Relaxed structures from a DFT study of the reaction GaCl3(g) → GaCl2* + Cl* (dissociative adsorption; GaCl2 goes to the P atom and Cl to the In atom) at the two atoms of one dimer (bare In and bare P) on clean InP(001)-2×4 with mixed dimers

They can include metastable forms and reference structures, such as a clean host or a free molecule. Learned potentials proposed many of the starting structures, and made any amorphous part.

A slab (Cl3GaH24In50P50), relaxed in r2SCAN+rVV10 with the first 56 atoms held:
128
Lattice="16.6476 0 0 0 16.6476 0 0 0 25" pbc="T T F"
H 0.994 0 6
H 3.168 0 6
H 7.33 0 6
H 9.317 0 6
H 11.492 0 6
H 15.654 0 6
H 3.168 4.162 6
H 5.155 4.162 6
H 7.33 4.162 6
H 11.492 4.162 6
H 13.479 4.162 6
H 15.654 4.162 6
H 0.994 8.324 6
H 3.168 8.324 6
H 7.33 8.324 6
H 9.317 8.324 6
H 11.492 8.324 6
H 15.654 8.324 6
H 3.168 12.486 6
H 5.155 12.486 6
H 7.33 12.486 6
H 11.492 12.486 6
H 13.479 12.486 6
H 15.654 12.486 6
P 2.081 0 6.929
P 6.243 0 6.929
P 10.405 0 6.929
P 14.567 0 6.929
P 2.081 4.162 6.929
P 6.243 4.162 6.929
P 10.405 4.162 6.929
P 14.567 4.162 6.929
P 2.081 8.324 6.929
P 6.243 8.324 6.929
P 10.405 8.324 6.929
P 14.567 8.324 6.929
P 2.081 12.486 6.929
P 6.243 12.486 6.929
P 10.405 12.486 6.929
P 14.567 12.486 6.929
In 2.081 2.081 8.4
In 6.243 2.081 8.4
In 10.405 2.081 8.4
In 14.567 2.081 8.4
In 2.081 6.243 8.4
In 6.243 6.243 8.4
In 10.405 6.243 8.4
In 14.567 6.243 8.4
In 2.081 10.405 8.4
In 6.243 10.405 8.4
In 10.405 10.405 8.4
In 14.567 10.405 8.4
In 2.081 14.567 8.4
In 6.243 14.567 8.4
In 10.405 14.567 8.4
In 14.567 14.567 8.4
P 4.173 2.071 9.848
P 12.514 2.069 9.848
P 8.342 6.201 9.835
P 8.342 14.52 9.833
P 0.023 2.114 9.928
P 8.344 2.145 9.871
P 0.023 6.201 9.942
P 4.17 6.242 9.854
P 12.517 6.248 9.855
P 0.022 10.436 9.925
P 4.171 10.392 9.853
P 12.516 10.388 9.854
P 8.344 10.463 9.873
P 0.023 14.536 9.941
P 4.17 14.583 9.855
P 12.517 14.591 9.855
In 8.377 16.637 11.246
In 4.224 0.011 11.308
In 12.642 0.016 11.314
In 4.21 4.147 11.332
In 12.51 4.149 11.325
In 4.223 8.318 11.298
In 8.377 8.313 11.257
In 12.635 8.318 11.307
In 4.21 12.486 11.317
In 12.506 12.489 11.306
In 0.05 0.01 11.424
In 8.41 4.202 11.397
In 0.05 8.326 11.408
In 8.409 12.518 11.394
In 0.09 4.147 11.507
In 0.093 12.477 11.483
P 6.307 8.231 12.708
P 10.494 8.237 12.663
P 6.316 16.573 12.718
P 10.492 16.582 12.664
P 6.313 4.211 12.838
P 6.307 12.56 12.821
P 2.181 0.059 12.933
P 14.558 4.103 12.946
P 10.458 4.215 12.881
P 2.171 8.344 12.923
P 14.569 12.455 12.929
P 10.462 12.564 12.863
P 14.626 0.056 12.993
P 2.208 4.106 13.006
P 14.635 8.339 12.982
P 2.197 12.453 12.993
In 13.542 6.227 13.981
In 3.241 6.25 13.978
In 3.223 14.606 13.961
In 13.556 14.587 13.964
In 3.442 2.052 14.137
In 13.341 2.069 14.139
In 10.533 10.34 14.108
In 3.345 10.369 14.069
In 6.266 10.357 14.111
In 13.452 10.388 14.061
In 6.473 2.023 14.171
In 10.303 2.001 14.165
In 6.068 6.272 14.457
In 10.714 6.304 14.451
In 6.036 14.595 14.469
In 10.738 14.635 14.454
P 8.398 9.829 15.447
In 8.38 15.772 15.506
P 8.39 1.667 15.832
In 8.387 7.216 15.753
Ga 8.282 10.112 17.734
Cl 8.366 7.833 18.301
Cl 6.348 10.832 18.388
Cl 9.976 11.052 18.681

A slab (Cl3GaH24In50P50), relaxed in r2SCAN+rVV10 with the first 56 atoms held:
128
Lattice="16.6476 0 0 0 16.6476 0 0 0 25" pbc="T T F"
H 0.994 0 6
H 3.168 0 6
H 7.33 0 6
H 9.317 0 6
H 11.492 0 6
H 15.654 0 6
H 3.168 4.162 6
H 5.155 4.162 6
H 7.33 4.162 6
H 11.492 4.162 6
H 13.479 4.162 6
H 15.654 4.162 6
H 0.994 8.324 6
H 3.168 8.324 6
H 7.33 8.324 6
H 9.317 8.324 6
H 11.492 8.324 6
H 15.654 8.324 6
H 3.168 12.486 6
H 5.155 12.486 6
H 7.33 12.486 6
H 11.492 12.486 6
H 13.479 12.486 6
H 15.654 12.486 6
P 2.081 0 6.929
P 6.243 0 6.929
P 10.405 0 6.929
P 14.567 0 6.929
P 2.081 4.162 6.929
P 6.243 4.162 6.929
P 10.405 4.162 6.929
P 14.567 4.162 6.929
P 2.081 8.324 6.929
P 6.243 8.324 6.929
P 10.405 8.324 6.929
P 14.567 8.324 6.929
P 2.081 12.486 6.929
P 6.243 12.486 6.929
P 10.405 12.486 6.929
P 14.567 12.486 6.929
In 2.081 2.081 8.4
In 6.243 2.081 8.4
In 10.405 2.081 8.4
In 14.567 2.081 8.4
In 2.081 6.243 8.4
In 6.243 6.243 8.4
In 10.405 6.243 8.4
In 14.567 6.243 8.4
In 2.081 10.405 8.4
In 6.243 10.405 8.4
In 10.405 10.405 8.4
In 14.567 10.405 8.4
In 2.081 14.567 8.4
In 6.243 14.567 8.4
In 10.405 14.567 8.4
In 14.567 14.567 8.4
P 4.173 2.053 9.837
P 12.514 2.065 9.848
P 8.341 6.199 9.837
P 4.173 10.418 9.833
P 8.341 14.521 9.836
P 0.025 2.106 9.926
P 8.345 2.141 9.868
P 0.026 6.205 9.948
P 4.171 6.252 9.854
P 12.515 6.252 9.865
P 0.024 10.444 9.925
P 12.512 10.383 9.851
P 8.343 10.471 9.872
P 0.024 14.53 9.947
P 4.174 14.576 9.866
P 12.515 14.576 9.861
In 8.378 8.317 11.242
In 8.374 16.637 11.249
In 4.225 0.007 11.318
In 12.643 0.007 11.311
In 4.196 4.137 11.293
In 12.505 4.144 11.327
In 12.625 8.328 11.321
In 4.193 8.351 11.265
In 4.213 12.477 11.341
In 12.507 12.469 11.321
In 0.053 0.003 11.429
In 8.425 4.195 11.39
In 0.024 8.337 11.408
In 8.406 12.525 11.405
In 0.079 4.139 11.493
In 0.091 12.475 11.509
P 10.476 8.244 12.684
P 6.276 8.312 12.674
P 6.319 16.594 12.727
P 10.492 16.576 12.66
P 6.296 4.16 12.79
P 2.182 0.067 12.942
P 14.566 4.084 12.943
P 10.458 4.211 12.893
P 2.191 8.452 12.891
P 14.558 12.421 12.944
P 6.314 12.526 12.85
P 10.458 12.535 12.881
P 14.626 0.049 12.991
P 2.231 4.049 12.971
P 14.623 8.384 12.992
P 2.207 12.429 13.013
In 13.605 6.236 13.934
In 2.898 6.278 13.936
In 3.213 14.597 13.95
In 13.564 14.567 13.943
In 13.34 2.052 14.144
In 13.338 10.394 14.145
In 3.473 2.03 14.186
In 6.468 2.026 14.229
In 10.303 1.991 14.166
In 6.175 6.267 14.229
In 10.298 10.327 14.167
In 3.458 10.401 14.182
In 6.462 10.352 14.223
In 10.747 14.626 14.446
In 10.804 6.287 14.474
In 6.033 14.598 14.451
In 8.44 7.455 15.478
In 8.383 15.767 15.491
P 8.407 1.659 15.852
P 8.398 9.986 15.851
Ga 4.474 6.254 16.338
Cl 2.096 6.342 16.403
Cl 4.897 4.312 17.231
Cl 5.035 7.999 17.51

A slab (Cl3GaH24In50P50), relaxed in r2SCAN+rVV10 with the first 56 atoms held:
128
Lattice="16.6476 0 0 0 16.6476 0 0 0 25" pbc="T T F"
H 0.994 0 6
H 3.168 0 6
H 7.33 0 6
H 9.317 0 6
H 11.492 0 6
H 15.654 0 6
H 3.168 4.162 6
H 5.155 4.162 6
H 7.33 4.162 6
H 11.492 4.162 6
H 13.479 4.162 6
H 15.654 4.162 6
H 0.994 8.324 6
H 3.168 8.324 6
H 7.33 8.324 6
H 9.317 8.324 6
H 11.492 8.324 6
H 15.654 8.324 6
H 3.168 12.486 6
H 5.155 12.486 6
H 7.33 12.486 6
H 11.492 12.486 6
H 13.479 12.486 6
H 15.654 12.486 6
P 2.081 0 6.929
P 6.243 0 6.929
P 10.405 0 6.929
P 14.567 0 6.929
P 2.081 4.162 6.929
P 6.243 4.162 6.929
P 10.405 4.162 6.929
P 14.567 4.162 6.929
P 2.081 8.324 6.929
P 6.243 8.324 6.929
P 10.405 8.324 6.929
P 14.567 8.324 6.929
P 2.081 12.486 6.929
P 6.243 12.486 6.929
P 10.405 12.486 6.929
P 14.567 12.486 6.929
In 2.081 2.081 8.4
In 6.243 2.081 8.4
In 10.405 2.081 8.4
In 14.567 2.081 8.4
In 2.081 6.243 8.4
In 6.243 6.243 8.4
In 10.405 6.243 8.4
In 14.567 6.243 8.4
In 2.081 10.405 8.4
In 6.243 10.405 8.4
In 10.405 10.405 8.4
In 14.567 10.405 8.4
In 2.081 14.567 8.4
In 6.243 14.567 8.4
In 10.405 14.567 8.4
In 14.567 14.567 8.4
P 4.172 2.057 9.846
P 12.514 2.067 9.846
P 8.342 6.197 9.829
P 12.515 10.395 9.844
P 8.341 14.525 9.833
P 0.02 2.111 9.927
P 8.345 2.124 9.857
P 4.174 6.248 9.866
P 12.515 6.26 9.864
P 0.021 10.44 9.927
P 4.174 10.395 9.85
P 8.344 10.482 9.862
P 0.023 14.529 9.947
P 4.173 14.572 9.862
P 12.515 14.583 9.86
P 0.023 6.207 9.95
In 8.402 8.323 11.215
In 4.228 0.001 11.317
In 12.643 0.012 11.311
In 4.191 4.134 11.322
In 12.516 4.149 11.317
In 4.211 8.334 11.307
In 12.659 8.344 11.307
In 4.213 12.474 11.337
In 12.512 12.477 11.319
In 8.371 16.633 11.257
In 0.051 0.006 11.426
In 8.418 4.178 11.359
In 0.04 8.337 11.424
In 8.406 12.532 11.4
In 0.078 4.143 11.504
In 0.089 12.472 11.507
P 10.499 8.289 12.64
P 6.344 8.325 12.686
P 6.317 16.599 12.732
P 10.492 16.58 12.662
P 6.328 4.152 12.791
P 6.315 12.532 12.842
P 2.18 0.054 12.939
P 10.446 4.177 12.857
P 2.171 8.393 12.932
P 14.556 12.423 12.947
P 10.459 12.548 12.873
P 14.624 0.057 12.994
P 2.193 4.087 13.003
P 14.548 4.101 12.954
P 14.621 8.382 13.006
P 2.207 12.426 13.013
In 3.204 6.264 13.906
In 13.551 6.25 13.945
In 13.563 14.572 13.943
In 3.219 14.589 13.953
In 3.443 2.048 14.138
In 13.327 2.06 14.143
In 3.439 10.368 14.136
In 13.323 10.397 14.145
In 10.287 1.981 14.182
In 6.046 6.284 14.175
In 10.273 10.346 14.154
In 6.423 10.368 14.23
In 6.432 2.028 14.251
In 10.704 6.295 14.321
In 6.035 14.596 14.446
In 10.745 14.633 14.45
In 8.378 15.768 15.494
In 8.554 7.498 15.693
P 8.389 1.659 15.862
P 8.377 10.041 15.854
Ga 5.933 6.284 16.815
Cl 5.251 4.262 17.271
Cl 4.491 7.827 17.387
Cl 7.804 6.665 18.092
